Relaxed structures: Fm-3m Rb2O(110) on Pnma Sb2S3(100)

4 cells of Rb2O(110) on 3 of Sb2S3(100), with [1-11] along [010]; the film is strained by +2.5% and −0.9% in the plane and −0.4% along its normal. The learned potential PET-MAD placed the film on the substrate, for up to three pairs of terminations. DFT then relaxed up to 6 Å on each side of the interface, with the rest of the substrate held and the rest of the film rigid, and the same atoms of each slab alone.

The interface (32 O, 64 Rb, 72 S and 48 Sb atoms), relaxed in r2SCAN+rVV10:
216
Lattice="-11.5166 0 0 -3.8389 -11.2201 0 0 0 56" pbc="T T F"
S -14.405 -9.139 7.366
S -10.566 -9.139 7.366
S -6.727 -9.139 7.366
Sb -12.484 -10.792 8.056
Sb -8.645 -10.792 8.056
Sb -4.806 -10.792 8.056
S -12.484 -6.275 8.107
S -8.645 -6.275 8.107
S -4.806 -6.275 8.107
S -10.561 -1.448 9.183
S -6.722 -1.448 9.183
S -2.883 -1.448 9.183
Sb -10.565 -7.391 9.294
Sb -6.726 -7.391 9.294
Sb -2.887 -7.391 9.294
Sb -12.48 -3.622 10.044
Sb -8.642 -3.622 10.044
Sb -4.803 -3.622 10.044
S -12.481 -9.914 10.326
S -8.642 -9.914 10.326
S -4.803 -9.914 10.326
S -10.562 -4.971 11.078
S -6.724 -4.971 11.078
S -2.885 -4.971 11.078
Sb -10.568 -0.419 11.419
Sb -6.729 -0.419 11.419
Sb -2.89 -0.419 11.419
S -8.643 -2.197 12.095
S -4.805 -2.197 12.095
S -0.966 -2.197 12.095
S -10.557 -7.751 13.097
S -6.718 -7.751 13.097
S -2.879 -7.751 13.097
Sb -12.476 -5.997 13.749
Sb -8.637 -5.997 13.749
Sb -4.799 -5.997 13.749
S -12.476 -10.539 14.021
S -8.637 -10.539 14.021
S -4.799 -10.539 14.021
S -10.557 -4.241 14.87
S -6.718 -4.241 14.87
S -2.879 -4.241 14.87
Sb -14.396 -9.272 15.114
Sb -10.557 -9.272 15.114
Sb -6.718 -9.272 15.114
Sb -8.637 -1.948 15.77
Sb -4.799 -1.948 15.77
Sb -0.96 -1.948 15.77
S -12.476 -6.979 16.015
S -8.637 -6.979 16.015
S -4.799 -6.979 16.015
S -10.557 -0.681 16.864
S -6.718 -0.681 16.864
S -2.879 -0.681 16.864
Sb -10.557 -5.224 17.135
Sb -6.718 -5.224 17.135
Sb -2.879 -5.224 17.135
S -12.476 -3.47 17.788
S -8.637 -3.47 17.788
S -4.799 -3.47 17.788
S -14.396 -9.08 18.819
S -10.557 -9.08 18.819
S -6.718 -9.08 18.819
Sb -12.476 -10.834 19.471
Sb -8.637 -10.834 19.471
Sb -4.799 -10.834 19.471
S -12.476 -6.291 19.743
S -8.637 -6.291 19.743
S -4.799 -6.291 19.743
S -10.557 -1.369 20.591
S -6.718 -1.369 20.591
S -2.879 -1.369 20.591
Sb -10.557 -7.558 20.836
Sb -6.718 -7.558 20.836
Sb -2.879 -7.558 20.836
Sb -12.476 -3.662 21.492
Sb -8.637 -3.662 21.492
Sb -4.799 -3.662 21.492
S -12.476 -9.851 21.736
S -8.637 -9.851 21.736
S -4.799 -9.851 21.736
S -10.557 -4.929 22.585
S -6.718 -4.929 22.585
S -2.879 -4.929 22.585
Sb -10.557 -0.387 22.857
Sb -6.718 -0.387 22.857
Sb -2.879 -0.387 22.857
S -8.637 -2.14 23.509
S -4.799 -2.14 23.509
S -0.96 -2.14 23.509
S -2.893 -7.867 24.405
S -6.557 -7.783 24.526
S -10.622 -7.606 24.541
Sb -4.695 -6.202 24.992
Sb -8.681 -5.672 25.315
Sb -12.239 -5.645 25.279
S -4.797 -10.736 25.625
S -12.447 -10.536 25.562
S -8.6 -10.434 25.586
S -10.488 -4.209 26.285
S -6.724 -4.194 26.287
Sb -14.408 -9.221 26.462
Sb -6.638 -9.24 26.547
Sb -10.401 -8.916 26.594
S -2.656 -3.855 26.561
Sb -8.598 -1.333 27.297
S -8.617 -7.058 27.398
S -12.536 -6.887 27.42
S -4.643 -6.87 27.491
Sb -4.792 -1.804 27.505
Sb -0.899 -1.92 27.693
Sb -2.859 -5.335 28.481
Sb -6.778 -5.149 28.5
S -2.882 -0.672 28.685
S -6.686 -0.473 28.654
S -10.334 -0.344 28.722
S -8.58 -3.507 29.241
S -4.921 -3.578 29.323
S -12.278 -3.214 29.86
Sb -10.445 -4.983 29.953
Rb -12.755 -8.718 30.075
Rb -5.625 -8.313 30.843
Rb -8.736 -1.553 31.684
O -2.978 -7.989 31.842
O -10.178 -4.813 31.829
Rb -3.517 -2.005 31.843
Rb -3.851 -10.838 31.881
Rb -9.279 -10.524 31.896
Rb -7.093 -4.61 32.084
O -6.51 -10.501 32.242
Rb -13.285 -5.343 32.175
O -6.273 -1.983 32.529
Rb -13.118 -9.092 34.124
Rb -3.953 -6.648 34.106
Rb -9.464 -6.418 34.138
Rb -11.168 -3.358 34.133
O -2.493 -3.629 34.219
O -10.315 -0.675 34.226
Rb -7.384 -8.997 34.294
O -6.619 -6.197 34.341
O -10.268 -9.133 34.38
Rb -1.744 -0.712 34.401
Rb -5.325 -3.52 34.492
Rb -7.397 -0.63 34.513
Rb -15.1 -10.518 36.676
Rb -9.342 -10.518 36.676
O -6.463 -10.518 36.676
O -14.141 -7.713 36.676
Rb -11.262 -7.713 36.676
Rb -5.503 -7.713 36.676
Rb -13.181 -4.907 36.676
O -10.302 -4.907 36.676
Rb -7.423 -4.907 36.676
Rb -9.342 -2.102 36.676
O -6.463 -2.102 36.676
Rb -3.584 -2.102 36.676
Rb -13.181 -9.115 39.039
O -10.302 -9.115 39.039
Rb -7.423 -9.115 39.039
Rb -9.342 -6.31 39.039
O -6.463 -6.31 39.039
Rb -3.584 -6.31 39.039
Rb -11.262 -3.505 39.039
Rb -5.503 -3.505 39.039
O -2.624 -3.505 39.039
O -10.302 -0.7 39.039
Rb -7.423 -0.7 39.039
Rb -1.664 -0.7 39.039
Rb -15.1 -10.518 41.402
Rb -9.342 -10.518 41.402
O -6.463 -10.518 41.402
O -14.141 -7.713 41.402
Rb -11.262 -7.713 41.402
Rb -5.503 -7.713 41.402
Rb -13.181 -4.907 41.402
O -10.302 -4.907 41.402
Rb -7.423 -4.907 41.402
Rb -9.342 -2.102 41.402
O -6.463 -2.102 41.402
Rb -3.584 -2.102 41.402
Rb -13.181 -9.115 43.764
O -10.302 -9.115 43.764
Rb -7.423 -9.115 43.764
Rb -9.342 -6.31 43.764
O -6.463 -6.31 43.764
Rb -3.584 -6.31 43.764
Rb -11.262 -3.505 43.764
Rb -5.503 -3.505 43.764
O -2.624 -3.505 43.764
O -10.302 -0.7 43.764
Rb -7.423 -0.7 43.764
Rb -1.664 -0.7 43.764
Rb -9.339 -10.535 46.126
Rb -3.589 -10.493 46.132
Rb -11.267 -7.688 46.132
Rb -5.5 -7.73 46.126
Rb -13.178 -4.925 46.126
Rb -7.428 -4.883 46.132
Rb -9.339 -2.12 46.126
Rb -3.589 -2.078 46.132
O -6.466 -10.518 46.317
O -14.144 -7.713 46.317
O -10.305 -4.908 46.317
O -6.466 -2.103 46.317
O -10.307 -9.123 48.242
O -6.468 -6.318 48.242
O -2.629 -3.513 48.242
O -10.307 -0.708 48.242
Rb -13.113 -9.184 48.614
Rb -7.474 -9.06 48.615
Rb -9.274 -6.38 48.614
Rb -3.636 -6.255 48.615
Rb -5.435 -3.575 48.614
Rb -11.313 -3.45 48.615
Rb -1.596 -0.769 48.614
Rb -7.475 -0.645 48.615

The strained slab of Fm-3m Rb2O(110) alone (32 O and 64 Rb atoms), relaxed in r2SCAN+rVV10:
96
Lattice="-11.5166 0 0 -3.8389 -11.2201 0 0 0 30.24" pbc="T T F"
Rb -9.292 -10.572 6.777
Rb -3.654 -10.453 6.779
Rb -5.453 -7.767 6.777
Rb -11.332 -7.648 6.779
Rb -13.131 -4.962 6.777
Rb -7.493 -4.843 6.779
Rb -9.292 -2.157 6.777
Rb -3.654 -2.038 6.779
O -6.477 -10.512 7.111
O -2.638 -7.707 7.111
O -10.316 -4.902 7.111
O -6.477 -2.097 7.111
O -10.314 -9.106 9.056
O -6.475 -6.301 9.056
O -2.636 -3.496 9.056
O -10.314 -0.691 9.056
Rb -13.19 -9.131 9.229
Rb -7.439 -9.08 9.226
Rb -9.351 -6.326 9.229
Rb -3.6 -6.275 9.226
Rb -11.278 -3.47 9.226
Rb -5.513 -3.521 9.229
Rb -7.439 -0.665 9.226
Rb -1.674 -0.716 9.229
Rb -9.356 -10.507 11.576
O -6.477 -10.507 11.576
Rb -3.597 -10.507 11.576
Rb -11.275 -7.702 11.576
Rb -5.517 -7.702 11.576
O -2.638 -7.702 11.576
O -10.315 -4.897 11.576
Rb -7.436 -4.897 11.576
Rb -1.678 -4.897 11.576
Rb -9.356 -2.092 11.576
O -6.476 -2.092 11.576
Rb -3.597 -2.092 11.576
Rb -13.194 -9.105 13.939
O -10.315 -9.105 13.939
Rb -7.436 -9.105 13.939
Rb -9.356 -6.3 13.939
O -6.476 -6.3 13.939
Rb -3.597 -6.3 13.939
Rb -11.275 -3.495 13.939
Rb -5.517 -3.495 13.939
O -2.638 -3.495 13.939
O -10.315 -0.69 13.939
Rb -7.436 -0.69 13.939
Rb -1.678 -0.69 13.939
Rb -9.356 -10.507 16.302
O -6.477 -10.507 16.302
Rb -3.597 -10.507 16.302
Rb -11.275 -7.702 16.302
Rb -5.517 -7.702 16.302
O -2.638 -7.702 16.302
O -10.315 -4.897 16.302
Rb -7.436 -4.897 16.302
Rb -1.678 -4.897 16.302
Rb -9.356 -2.092 16.302
O -6.476 -2.092 16.302
Rb -3.597 -2.092 16.302
Rb -13.194 -9.105 18.664
O -10.315 -9.105 18.664
Rb -7.436 -9.105 18.664
Rb -9.356 -6.3 18.664
O -6.476 -6.3 18.664
Rb -3.597 -6.3 18.664
Rb -11.275 -3.495 18.664
Rb -5.517 -3.495 18.664
O -2.638 -3.495 18.664
O -10.315 -0.69 18.664
Rb -7.436 -0.69 18.664
Rb -1.678 -0.69 18.664
Rb -9.353 -10.525 21.026
Rb -3.603 -10.483 21.031
Rb -11.281 -7.678 21.031
Rb -5.514 -7.72 21.026
Rb -13.192 -4.915 21.026
Rb -7.442 -4.873 21.031
Rb -9.353 -2.11 21.026
Rb -3.603 -2.068 21.031
O -6.48 -10.508 21.216
O -2.641 -7.703 21.216
O -10.319 -4.898 21.216
O -6.48 -2.093 21.216
O -10.32 -9.113 23.142
O -6.482 -6.308 23.142
O -2.643 -3.503 23.142
O -10.32 -0.698 23.142
Rb -13.126 -9.174 23.514
Rb -7.488 -9.05 23.515
Rb -9.287 -6.369 23.514
Rb -3.649 -6.245 23.515
Rb -5.449 -3.564 23.514
Rb -11.327 -3.44 23.515
Rb -1.61 -0.759 23.514
Rb -7.488 -0.635 23.515
